Relaxed structures from a DFT study of S on N's site at the intrinsic stacking fault on (111) in AlN (F-43m)

They can include metastable forms, forms that only their symmetry keeps from distorting, and reference structures, such as a clean host or a free molecule. Many lattices were held, and may come from another functional. Learned potentials proposed many of the starting structures, and made any amorphous part.

A periodic cell with the fault and a point defect at one site (132 Al, 131 N and 1 S atoms, charge +1), relaxed in r2SCAN:
264
Lattice="9.2651 -5.3492 0 0 10.6984 0 0 0 27.6933" pbc="T T T"
Al 4.635 -2.675 0.032
Al 7.724 -2.676 0.036
Al 0.001 0 0.035
Al 3.089 0 0.035
Al 6.179 -0.001 0.032
Al 1.545 2.675 0.035
Al 4.632 2.673 0.036
Al 7.721 2.674 0.032
Al 6.177 5.349 0.032
Al 0.001 5.35 0.032
Al 3.089 5.35 0.032
Al 1.545 8.026 0.036
N 4.634 -2.675 1.919
N 7.723 -2.675 1.922
N 0.001 0 1.921
N 3.089 0 1.921
N 6.178 0 1.919
N 1.545 2.674 1.921
N 4.633 2.674 1.922
N 7.721 2.674 1.919
N 0.001 5.35 1.919
N 3.089 5.35 1.919
N 6.177 5.349 1.919
N 1.545 8.025 1.922
Al 6.178 -3.567 2.549
Al 4.634 -0.892 2.549
Al 7.722 -0.892 2.549
Al 6.177 1.782 2.55
Al 1.545 4.458 2.549
Al 4.633 4.458 2.549
Al 7.721 4.457 2.549
Al 0.001 7.132 2.549
Al 3.089 7.132 2.549
Al 1.545 -0.891 2.551
Al 0.001 1.783 2.551
Al 3.089 1.783 2.551
N 6.178 -3.567 4.439
N 1.545 -0.891 4.44
N 4.634 -0.892 4.439
N 7.722 -0.892 4.439
N 0.001 1.782 4.44
N 3.089 1.783 4.44
N 6.177 1.782 4.439
N 1.545 4.458 4.439
N 4.633 4.457 4.439
N 7.721 4.457 4.439
N 0 7.132 4.439
N 3.089 7.132 4.439
Al 7.722 -4.458 5.064
Al 3.089 -1.783 5.064
Al 6.178 -1.784 5.064
Al 1.545 0.891 5.066
Al 4.633 0.891 5.064
Al 7.721 0.891 5.063
Al 0.001 3.566 5.064
Al 3.088 3.566 5.064
Al 6.176 3.565 5.064
Al 1.545 6.241 5.064
Al 4.633 6.24 5.063
Al 0 8.915 5.064
N 7.722 -4.459 6.957
N 3.089 -1.783 6.957
N 6.178 -1.784 6.956
N 1.544 0.891 6.959
N 4.632 0.891 6.957
N 7.721 0.891 6.955
N 0.001 3.565 6.957
N 3.088 3.565 6.957
N 6.176 3.565 6.956
N 1.544 6.242 6.956
N 4.633 6.24 6.955
N 0 8.916 6.957
Al 4.633 -2.675 7.576
Al 7.722 -2.676 7.578
Al 0 0 7.58
Al 3.088 0 7.58
Al 6.177 -0.001 7.576
Al 1.544 2.674 7.58
Al 4.632 2.674 7.578
Al 7.721 2.674 7.576
Al 0 5.349 7.576
Al 3.089 5.349 7.576
Al 6.176 5.349 7.576
Al 1.544 8.025 7.578
N 7.722 -2.676 9.476
N 0 0 9.477
N 3.087 0 9.477
N 6.177 0 9.47
N 1.544 2.673 9.477
N 4.63 2.673 9.475
N 7.721 2.674 9.47
N -0.001 5.349 9.47
N 3.088 5.349 9.47
N 6.176 5.349 9.47
N 1.544 8.025 9.475
N 4.632 8.023 9.47
Al 1.544 -0.891 10.097
Al 4.634 -0.893 10.088
Al 7.72 -0.891 10.089
Al 0.001 1.782 10.097
Al 3.087 1.782 10.097
Al 6.177 1.783 10.09
Al 1.544 4.459 10.088
Al 4.633 4.458 10.09
Al 7.719 4.456 10.088
Al -0.001 7.131 10.089
Al 3.088 7.131 10.089
Al 6.175 7.132 10.09
N 1.543 -0.891 12.003
N 4.635 -0.894 11.985
N 7.718 -0.891 11.987
N 0 1.782 12.003
N 3.086 1.782 12.003
N 6.178 1.783 11.987
N 9.264 1.78 11.987
N 1.543 4.461 11.985
N 4.634 4.459 11.987
N 7.717 4.455 11.985
N 3.088 7.129 11.987
N 6.173 7.132 11.987
Al 6.178 -1.785 12.608
Al 9.264 -1.774 12.599
Al 1.543 0.891 12.62
Al 4.64 0.887 12.599
Al 7.72 0.891 12.608
Al 3.088 3.575 12.599
Al 6.174 3.565 12.608
Al 9.256 3.56 12.599
Al 1.543 6.242 12.608
Al 4.632 6.24 12.608
Al 7.711 6.236 12.599
Al 3.095 8.909 12.599
N 6.178 -1.785 14.499
N 9.262 -1.768 14.485
N 1.543 0.891 14.541
N 4.646 0.885 14.485
N 7.72 0.891 14.499
N 3.089 3.581 14.485
N 6.174 3.564 14.499
N 9.251 3.556 14.485
N 1.543 6.242 14.499
N 4.632 6.24 14.498
N 7.705 6.234 14.485
N 3.1 8.905 14.485
Al 9.225 -3.544 15.059
Al 4.635 -0.894 15.105
Al 7.716 -0.888 15.108
Al 3.127 1.805 15.059
Al 6.182 1.783 15.108
Al 9.262 1.777 15.108
Al 1.543 4.461 15.105
Al 4.635 4.462 15.108
Al 7.717 4.455 15.105
Al 3.09 7.126 15.108
Al 6.17 7.133 15.108
Al 1.543 9.761 15.059
N 9.227 -3.545 16.949
N 3.125 1.804 16.949
N 1.543 9.763 16.949
N 6.172 -3.564 16.999
N 4.629 -0.89 17.001
N 7.716 -0.89 16.999
N 6.18 1.785 16.999
N 1.543 4.454 17.001
N 4.636 4.459 16.999
N 7.723 4.459 17.001
N -0.001 7.127 16.999
N 3.088 7.127 16.999
Al 1.543 0.891 17.227
Al 6.176 -1.783 17.613
Al 9.26 -1.773 17.609
Al 4.644 0.889 17.609
Al 7.72 0.891 17.609
Al 3.092 3.576 17.609
Al 6.176 3.566 17.613
Al 9.257 3.556 17.609
Al 1.543 6.24 17.613
Al 4.632 6.24 17.609
Al 7.708 6.239 17.609
Al 3.095 8.905 17.609
N 6.182 -1.787 19.515
N 9.241 -1.737 19.517
S 1.544 0.891 19.468
N 4.684 0.888 19.517
N 7.721 0.891 19.507
N 9.236 3.522 19.517
N 3.112 3.612 19.517
N 6.171 3.562 19.515
N 1.544 6.247 19.515
N 4.632 6.24 19.507
N 7.669 6.238 19.517
N 3.116 8.871 19.517
Al 7.718 -2.674 20.154
Al 3.329 -0.139 20.249
Al 6.219 -0.012 20.15
Al 9.253 0.043 20.15
Al 7.689 2.643 20.15
Al 4.634 2.676 20.154
Al 1.544 2.952 20.249
Al 9.024 5.21 20.249
Al 6.133 5.337 20.15
Al 3.1 5.392 20.15
Al 1.544 8.021 20.154
Al 4.664 7.992 20.15
N 4.643 -2.678 22.043
N 7.727 -2.678 22.041
N 6.184 -0.007 22.043
N 4.628 2.671 22.041
N 7.711 2.672 22.043
N 6.17 5.342 22.043
N 0.003 5.359 22.043
N 3.086 5.359 22.043
N 1.544 8.03 22.041
N 3.116 -0.016 22.087
N 1.545 2.706 22.086
N 9.238 5.333 22.086
Al 9.259 -3.563 22.693
Al 4.664 -0.91 22.719
Al 7.73 -0.894 22.683
Al 3.095 1.786 22.693
Al 6.171 1.776 22.683
Al 9.263 1.791 22.683
Al 7.69 4.439 22.719
Al 1.545 4.493 22.719
Al 4.624 4.455 22.683
Al 3.091 7.141 22.683
Al 6.183 7.125 22.683
Al 1.544 9.8 22.693
N 6.181 -3.569 24.568
N 1.545 -0.891 24.574
N 4.642 -0.897 24.589
N 7.726 -0.893 24.568
N 0.001 1.783 24.574
N 3.088 1.783 24.574
N 6.174 1.78 24.568
N 1.545 4.468 24.588
N 4.629 4.456 24.568
N 7.712 4.452 24.589
N 0 7.136 24.568
N 3.09 7.136 24.568
Al 7.722 -4.459 25.212
Al 3.09 -1.783 25.212
Al 6.187 -1.788 25.213
Al 1.545 0.891 25.211
Al 4.633 0.89 25.212
Al 7.722 0.891 25.203
Al 0.002 3.567 25.212
Al 3.088 3.567 25.212
Al 6.168 3.561 25.213
Al 4.633 6.241 25.203
Al 1.545 6.251 25.213
Al 0 8.916 25.212
N 7.722 -4.458 27.095
N 3.089 -1.783 27.095
N 6.181 -1.785 27.096
N 1.545 0.891 27.095
N 4.633 0.891 27.095
N 7.722 0.891 27.089
N 0.001 3.566 27.095
N 3.089 3.566 27.095
N 6.174 3.564 27.096
N 1.545 6.245 27.095
N 4.633 6.241 27.089
N 0.001 8.915 27.095

A periodic cell with the fault and a point defect at one site (132 Al, 131 N and 1 S atoms, charge +1), relaxed in r2SCAN:
264
Lattice="9.2651 -5.3492 0 0 10.6984 0 0 0 27.6933" pbc="T T T"
Al 7.719 -2.674 0.023
Al 6.221 -0.012 0.018
Al 9.253 0.044 0.018
Al 7.689 2.642 0.018
Al 4.635 2.676 0.023
Al 6.132 5.337 0.018
Al 3.1 5.393 0.018
Al 1.544 8.022 0.023
Al 4.665 7.991 0.018
Al 3.337 -0.144 0.123
Al 1.545 2.963 0.124
Al 9.016 5.205 0.124
N 4.644 -2.676 1.911
N 7.727 -2.677 1.91
N 6.185 -0.007 1.912
N 4.628 2.672 1.91
N 7.712 2.673 1.912
N 6.17 5.343 1.912
N 0.004 5.361 1.912
N 3.086 5.361 1.911
N 1.545 8.031 1.91
N 3.119 -0.016 1.959
N 1.545 2.71 1.96
N 9.236 5.333 1.96
Al 9.26 -3.561 2.564
Al 4.666 -0.909 2.591
Al 7.731 -0.893 2.552
Al 3.096 1.788 2.564
Al 6.171 1.777 2.552
Al 9.263 1.793 2.552
Al 7.689 4.44 2.591
Al 1.545 4.497 2.591
Al 4.624 4.457 2.552
Al 3.092 7.142 2.552
Al 6.184 7.126 2.552
Al 1.545 9.801 2.564
N 6.181 -3.567 4.437
N 1.546 -0.889 4.445
N 7.726 -0.892 4.437
N 0.002 1.784 4.445
N 3.089 1.784 4.445
N 6.175 1.782 4.437
N 4.63 4.458 4.437
N 0.001 7.138 4.437
N 3.09 7.138 4.437
N 4.644 -0.896 4.459
N 1.545 4.471 4.46
N 7.712 4.454 4.459
Al 7.722 -4.457 5.082
Al 3.091 -1.781 5.082
Al 6.188 -1.787 5.083
Al 1.546 0.893 5.082
Al 4.634 0.892 5.082
Al 7.722 0.893 5.073
Al 0.002 3.568 5.082
Al 3.089 3.569 5.082
Al 6.168 3.562 5.084
Al 4.634 6.242 5.073
Al 1.546 6.254 5.084
Al 0 8.917 5.082
N 7.723 -4.456 6.965
N 3.09 -1.781 6.965
N 6.182 -1.783 6.965
N 1.546 0.894 6.965
N 4.634 0.893 6.965
N 7.723 0.893 6.958
N 0.002 3.568 6.965
N 3.09 3.568 6.965
N 6.174 3.566 6.966
N 1.546 6.247 6.965
N 4.634 6.243 6.958
N 0.002 8.918 6.965
Al 4.635 -2.673 7.596
Al 7.724 -2.674 7.6
Al 0.002 0.002 7.599
Al 3.09 0.002 7.599
Al 6.179 0.001 7.596
Al 1.546 2.677 7.599
Al 4.632 2.675 7.6
Al 7.721 2.676 7.596
Al 0.002 5.352 7.596
Al 3.09 5.352 7.596
Al 6.177 5.35 7.596
Al 1.546 8.028 7.6
N 4.634 -2.673 9.483
N 7.723 -2.673 9.486
N 0.001 0.002 9.485
N 3.089 0.002 9.485
N 6.178 0.001 9.483
N 1.545 2.676 9.485
N 4.633 2.676 9.486
N 7.722 2.676 9.483
N 0.001 5.351 9.483
N 3.09 5.351 9.483
N 6.177 5.351 9.483
N 1.545 8.026 9.486
Al 6.178 -3.565 10.114
Al 1.545 -0.889 10.115
Al 4.634 -0.89 10.113
Al 7.722 -0.89 10.114
Al 0.001 1.785 10.115
Al 3.089 1.785 10.115
Al 6.178 1.784 10.114
Al 1.545 4.46 10.113
Al 4.633 4.459 10.114
Al 7.721 4.459 10.113
Al 0.001 7.134 10.114
Al 3.09 7.134 10.114
N 6.177 -3.565 12.003
N 1.544 -0.89 12.004
N 4.633 -0.891 12.003
N 7.721 -0.891 12.003
N 0 1.784 12.004
N 3.088 1.784 12.004
N 6.177 1.784 12.003
N 1.544 4.459 12.003
N 4.633 4.459 12.003
N 7.721 4.458 12.003
N 0 7.133 12.003
N 3.089 7.133 12.003
Al 7.721 -4.457 12.629
Al 3.089 -1.782 12.629
Al 6.177 -1.782 12.629
Al 1.544 0.892 12.63
Al 4.633 0.892 12.629
Al 7.721 0.892 12.629
Al 0 3.567 12.629
Al 3.089 3.567 12.629
Al 6.177 3.567 12.629
Al 1.544 6.242 12.629
Al 4.633 6.242 12.629
Al 0 8.916 12.629
N 7.72 -4.457 14.511
N 3.088 -1.783 14.511
N 6.176 -1.783 14.511
N 9.264 -1.783 14.511
N 1.543 0.892 14.511
N 4.632 0.892 14.511
N 7.72 0.892 14.511
N 3.088 3.566 14.511
N 6.176 3.566 14.511
N 1.543 6.241 14.511
N 4.632 6.241 14.511
N -0.001 8.915 14.511
Al 6.175 -3.566 15.123
Al 9.264 -3.566 15.122
Al 1.543 -0.892 15.122
Al 4.631 -0.891 15.122
Al 7.72 -0.891 15.123
Al 3.088 1.783 15.122
Al 6.177 1.783 15.123
Al 1.543 4.457 15.122
Al 4.632 4.458 15.123
Al 7.721 4.458 15.122
Al -0.001 7.132 15.123
Al 3.088 7.132 15.123
N 9.263 -3.567 17.007
N 4.63 -0.891 17.007
N 7.719 -0.892 17.009
N 3.088 1.783 17.007
N 6.176 1.783 17.009
N 9.264 1.781 17.009
N 1.543 4.455 17.007
N 4.632 4.457 17.009
N 7.721 4.458 17.007
N 3.087 7.131 17.009
N 6.175 7.132 17.009
N 1.543 9.806 17.007
Al 6.173 -1.782 17.615
Al 9.263 -1.784 17.614
Al 1.543 0.891 17.613
Al 4.632 0.891 17.615
Al 7.72 0.891 17.619
Al 3.088 3.566 17.614
Al 6.178 3.567 17.615
Al 9.264 3.565 17.614
Al 1.543 6.237 17.615
Al 4.631 6.24 17.619
Al 7.719 6.241 17.614
Al 3.087 8.914 17.614
N 7.719 -4.457 19.512
N 6.169 -1.781 19.512
N 9.261 -1.785 19.512
N 1.543 0.89 19.511
N 4.631 0.892 19.513
N 7.719 0.89 19.518
N 3.089 3.564 19.512
N 6.182 3.568 19.512
N 1.543 6.232 19.512
N 4.631 6.239 19.518
N 0 8.913 19.512
N 3.085 8.913 19.512
Al 7.711 -2.671 20.12
Al 3.088 -0.002 20.121
Al 6.173 0.001 20.133
Al 9.263 -0.004 20.133
Al 1.543 2.674 20.121
Al 4.639 2.678 20.12
Al 7.722 2.674 20.133
Al 3.087 5.345 20.132
Al 6.177 5.35 20.132
Al 9.263 5.347 20.121
Al 1.543 8.013 20.12
Al 4.628 8.023 20.133
N 7.701 -2.666 22.016
N 0 -0.001 22.025
N 3.086 -0.001 22.025
N 6.171 0.003 22.035
N 9.262 -0.007 22.034
N 1.543 2.671 22.025
N 4.649 2.683 22.016
N 7.725 2.675 22.035
N 3.088 5.342 22.034
N 6.18 5.352 22.034
N 1.543 8.002 22.016
N 4.625 8.024 22.034
Al 9.237 -3.553 22.602
Al 7.713 -0.89 22.649
Al 3.113 1.797 22.601
Al 6.181 1.786 22.649
Al 9.264 1.774 22.648
Al 1.543 4.455 22.65
Al 4.637 4.46 22.648
Al 7.721 4.457 22.65
Al 3.087 7.124 22.648
Al 6.169 7.135 22.648
Al 1.543 9.775 22.601
Al 4.63 -0.892 22.65
N 9.235 -3.551 24.506
N 3.117 1.799 24.505
N 1.543 9.772 24.505
N 6.173 -3.563 24.552
N 4.629 -0.891 24.556
N 7.715 -0.892 24.552
N 6.179 1.786 24.552
N 1.543 4.453 24.556
N 4.637 4.457 24.551
N 7.723 4.458 24.556
N 0.001 7.126 24.552
N 3.086 7.126 24.551
Al 1.543 0.89 24.856
Al 6.175 -1.784 25.176
Al 9.26 -1.773 25.17
Al 4.644 0.889 25.17
Al 7.72 0.89 25.169
Al 3.092 3.576 25.17
Al 6.177 3.566 25.176
Al 9.257 3.556 25.17
Al 1.543 6.238 25.176
Al 4.632 6.24 25.168
Al 7.708 6.238 25.17
Al 3.095 8.905 25.17
N 6.183 -1.787 27.078
N 9.241 -1.737 27.08
S 1.544 0.892 27.07
N 4.685 0.889 27.08
N 7.721 0.891 27.068
N 9.237 3.522 27.08
N 3.113 3.613 27.08
N 6.171 3.562 27.078
N 1.544 6.248 27.078
N 4.633 6.241 27.067
N 7.669 6.238 27.08
N 3.117 8.871 27.08

A periodic cell with the fault and a point defect at one site (132 Al, 131 N and 1 S atoms, charge +1), relaxed in r2SCAN:
264
Lattice="9.2651 -5.3492 0 0 10.6984 0 0 0 27.6933" pbc="T T T"
Al 4.632 -2.675 0.004
Al 7.717 -2.664 -0.002
Al 3.101 -0.003 -0.003
Al 6.178 -0.001 -0.002
Al 1.549 2.685 -0.002
Al 4.635 2.674 0.004
Al 7.714 2.664 -0.002
Al 0.001 5.347 0.004
Al 3.089 5.348 -0.002
Al 6.166 5.346 -0.003
Al 1.553 8.013 -0.003
N 4.64 -2.679 1.907
N 7.698 -2.629 1.908
S 0.001 -0.001 1.899
N 3.142 -0.004 1.908
N 6.178 -0.001 1.897
N 7.694 2.629 1.908
N 1.569 2.72 1.909
N 4.627 2.67 1.907
N 3.09 5.348 1.897
N 6.126 5.345 1.908
N 0.001 5.355 1.907
N 1.574 7.979 1.908
Al 6.176 -3.566 2.546
Al 4.678 -0.904 2.542
Al 7.71 -0.849 2.542
Al 6.146 1.75 2.542
Al 3.091 1.783 2.546
Al 4.59 4.445 2.542
Al 1.557 4.5 2.542
Al 0.001 7.129 2.546
Al 3.122 7.099 2.542
Al 1.795 -1.037 2.646
Al 0.001 2.07 2.646
Al 7.473 4.312 2.646
N 6.183 -3.57 4.433
N 4.641 -0.9 4.436
N 7.725 -0.882 4.436
N 3.083 1.779 4.433
N 6.167 1.78 4.436
N 4.626 4.449 4.436
N 1.542 4.467 4.436
N 0.001 7.138 4.433
N 3.099 7.129 4.436
N 1.575 -0.91 4.483
N 0.001 1.816 4.483
N 7.692 4.44 4.483
Al 7.715 -4.455 5.087
Al 3.122 -1.803 5.116
Al 6.187 -1.786 5.075
Al 1.551 0.894 5.087
Al 4.627 0.884 5.075
Al 7.719 0.9 5.075
Al 6.145 3.546 5.116
Al 0.001 3.603 5.116
Al 3.08 3.563 5.075
Al 1.548 6.249 5.075
Al 4.64 6.233 5.075
Al 0.001 8.907 5.087
N 7.722 -4.458 6.968
N 3.099 -1.789 6.985
N 6.182 -1.785 6.96
N 1.544 0.891 6.968
N 4.629 0.888 6.96
N 7.721 0.896 6.96
N 0.001 3.577 6.985
N 3.085 3.564 6.96
N 6.167 3.56 6.984
N 1.545 6.245 6.96
N 4.637 6.238 6.96
N 0.001 8.915 6.968
Al 4.643 -2.681 7.608
Al 7.722 -2.674 7.606
Al 0.001 0 7.605
Al 3.089 -0.001 7.606
Al 6.177 0 7.595
Al 1.544 2.675 7.607
Al 4.623 2.668 7.608
Al 7.721 2.674 7.606
Al 3.089 5.349 7.595
Al 6.177 5.348 7.606
Al 0.001 5.361 7.608
Al 1.546 8.024 7.606
N 4.637 -2.677 9.49
N 7.721 -2.674 9.489
N 0 0 9.488
N 3.089 0 9.489
N 6.177 0 9.481
N 1.544 2.675 9.489
N 4.629 2.672 9.49
N 7.721 2.675 9.489
N 3.089 5.349 9.481
N 6.177 5.349 9.489
N 0 5.354 9.49
N 1.545 8.024 9.489
Al 6.179 -3.567 10.123
Al 1.545 -0.891 10.121
Al 4.634 -0.892 10.119
Al 7.721 -0.89 10.119
Al 0 1.783 10.121
Al 3.087 1.782 10.123
Al 6.176 1.782 10.119
Al 1.545 4.459 10.119
Al 4.632 4.457 10.119
Al 7.721 4.458 10.121
Al 0 7.135 10.123
Al 3.09 7.132 10.119
N 6.178 -3.566 12.008
N 1.544 -0.891 12.007
N 4.633 -0.891 12.005
N 7.721 -0.89 12.005
N 0 1.784 12.007
N 3.088 1.783 12.008
N 6.177 1.783 12.005
N 1.545 4.459 12.005
N 4.632 4.458 12.005
N 7.721 4.458 12.006
N 0 7.133 12.008
N 3.089 7.132 12.005
Al 7.721 -4.457 12.636
Al 3.089 -1.783 12.634
Al 6.177 -1.782 12.634
Al 1.544 0.892 12.636
Al 4.633 0.892 12.634
Al 7.721 0.892 12.634
Al 0 3.567 12.634
Al 3.088 3.567 12.634
Al 6.176 3.566 12.634
Al 1.545 6.241 12.634
Al 4.633 6.241 12.634
Al 0 8.916 12.636
N 7.721 -4.457 14.514
N 3.089 -1.783 14.513
N 6.177 -1.782 14.513
N 1.544 0.892 14.514
N 4.633 0.892 14.513
N 7.721 0.892 14.513
N 0 3.567 14.513
N 3.089 3.567 14.513
N 6.177 3.567 14.513
N 1.545 6.241 14.513
N 4.633 6.241 14.513
N 0 8.916 14.514
Al 6.177 -3.565 15.129
Al 1.545 -0.891 15.128
Al 4.633 -0.891 15.129
Al 7.721 -0.891 15.129
Al 0 1.784 15.129
Al 3.089 1.784 15.129
Al 6.177 1.784 15.129
Al 1.544 4.458 15.129
Al 4.633 4.458 15.129
Al 7.721 4.458 15.128
Al 0 7.133 15.128
Al 3.089 7.133 15.129
N 6.176 -3.565 17.011
N 1.544 -0.891 17.01
N 4.633 -0.891 17.011
N 7.721 -0.891 17.011
N 0 1.783 17.01
N 3.089 1.784 17.011
N 6.177 1.783 17.011
N 1.545 4.458 17.011
N 4.633 4.458 17.011
N 7.721 4.458 17.01
N 0 7.132 17.011
N 3.088 7.133 17.011
Al 7.721 -4.457 17.621
Al 3.088 -1.782 17.621
Al 6.177 -1.782 17.622
Al 1.545 0.892 17.621
Al 4.633 0.892 17.622
Al 7.721 0.891 17.622
Al 0 3.566 17.621
Al 3.089 3.567 17.622
Al 6.177 3.567 17.621
Al 1.544 6.241 17.622
Al 4.632 6.241 17.622
Al 0 8.915 17.621
N 7.721 -4.457 19.515
N 3.087 -1.782 19.515
N 6.176 -1.783 19.517
N 1.545 0.892 19.515
N 4.634 0.892 19.517
N 7.721 0.89 19.517
N 0 3.564 19.515
N 3.09 3.567 19.517
N 6.179 3.567 19.515
N 1.544 6.239 19.517
N 4.632 6.242 19.517
N 0 8.915 19.515
Al 4.63 -2.673 20.134
Al 7.72 -2.674 20.133
Al 0 0 20.131
Al 3.089 0.001 20.133
Al 6.177 0 20.138
Al 1.545 2.675 20.133
Al 4.636 2.676 20.134
Al 7.722 2.674 20.133
Al 0 5.346 20.134
Al 3.089 5.349 20.138
Al 6.177 5.35 20.133
Al 1.544 8.023 20.133
N 4.626 -2.671 22.031
N 7.719 -2.676 22.031
N 0.001 0 22.029
N 3.089 0.002 22.031
N 6.177 0 22.037
N 1.547 2.674 22.031
N 4.64 2.678 22.031
N 7.723 2.673 22.031
N 0.001 5.341 22.031
N 3.089 5.349 22.037
N 6.177 5.351 22.031
N 1.543 8.022 22.031
Al 6.169 -3.562 22.638
Al 1.546 -0.893 22.639
Al 0.001 1.784 22.639
Al 3.097 1.787 22.638
Al 7.72 4.457 22.639
Al 0.001 7.122 22.638
Al 4.631 -0.89 22.652
Al 7.721 -0.894 22.652
Al 6.18 1.783 22.652
Al 1.546 4.455 22.652
Al 4.635 4.459 22.652
Al 3.086 7.132 22.652
N 6.159 -3.556 24.535
N 1.544 -0.892 24.543
N 0.001 1.781 24.543
N 3.107 1.793 24.535
N 7.723 4.458 24.543
N 0.001 7.11 24.535
N 4.629 -0.888 24.555
N 7.72 -0.899 24.555
N 6.184 1.784 24.555
N 1.546 4.451 24.555
N 4.638 4.461 24.555
N 3.083 7.133 24.555
Al 7.696 -4.443 25.121
Al 1.571 0.906 25.121
Al 0.001 8.884 25.121
Al 3.088 -1.783 25.171
Al 6.171 -1.78 25.17
Al 4.639 0.895 25.17
Al 7.722 0.883 25.17
Al 0.001 3.564 25.171
Al 3.096 3.569 25.17
Al 6.179 3.566 25.171
Al 1.545 6.233 25.17
Al 4.627 6.244 25.17
N 7.693 -4.442 27.026
N 1.574 0.907 27.026
N 0.001 8.881 27.026
N 3.086 -1.782 27.077
N 6.172 -1.783 27.073
N 4.637 0.895 27.073
N 7.724 0.886 27.074
N 0.001 3.561 27.078
N 3.094 3.566 27.074
N 6.181 3.567 27.077
N 1.543 6.235 27.073
N 4.63 6.244 27.073
Al 0.001 -0.001 27.378
